Relaxed crystal structures

Sc11Cu4In9 (Cmmm), relaxed in r2SCAN:
{"group": "Cmmm", "cell": {"a": 13.758, "b": 20.576, "c": 3.473}, "sites": [["Sc", "2a", 0, 0, 0], ["Sc", "4g", 0.309, 0, 0], ["Sc", "4i", 0, 0.1584, 0], ["Sc", "4i", 0, 0.3716, 0], ["Sc", "8p", 0.2444, 0.171, 0], ["Cu", "8q", 0.1495, 0.3999, 0.5], ["In", "2c", 0.5, 0, 0.5], ["In", "8q", 0.108, 0.2615, 0.5], ["In", "8q", 0.1456, 0.0733, 0.5]]}

Sc4CoAs (Pnma), relaxed in r2SCAN:
{"group": "Pnma", "cell": {"a": 7.184, "b": 3.822, "c": 16.97}, "sites": [["Sc", "4c", 0.012, 0.25, 0.0673], ["Sc", "4c", 0.0317, 0.25, 0.7821], ["Sc", "4c", 0.1372, 0.25, 0.5538], ["Sc", "4c", 0.1445, 0.25, 0.353], ["Co", "4c", 0.246, 0.25, 0.9419], ["As", "4c", 0.2662, 0.25, 0.1911]]}

Sc4CoAs (P4/mcc), relaxed in r2SCAN:
{"group": "P4/mcc", "cell": {"a": 6.433, "c": 5.821}, "sites": [["Sc", "8m", 0.166, 0.6896, 0], ["Co", "2a", 0, 0, 0.25], ["As", "2c", 0.5, 0.5, 0.25]]}

Sc4CoAs (P4/nbm), relaxed in r2SCAN:
{"group": "P4/nbm", "origin": 1, "cell": {"a": 6.503, "c": 5.664}, "sites": [["Sc", "8m", 0.1715, 0.6715, 0.2382], ["Co", "2a", 0, 0, 0], ["As", "2b", 0, 0, 0.5]]}

Sc3SbTe2 (Immm), relaxed in r2SCAN:
{"group": "Immm", "cell": {"a": 4.158, "b": 5.875, "c": 12.54}, "sites": [["Sc", "2a", 0, 0, 0], ["Sc", "4i", 0, 0, 0.3425], ["Sb", "2d", 0.5, 0, 0.5], ["Te", "4j", 0.5, 0, 0.1693]]}

Sc3SbTe2 (R-3m), relaxed in r2SCAN:
{"group": "R-3m", "cell": {"a": 4.167, "c": 30.675}, "sites": [["Sb", "3a", 0, 0, 0], ["Sc", "3b", 0, 0, 0.5], ["Sc", "6c", 0, 0, 0.3856], ["Te", "6c", 0, 0, 0.2227]]}
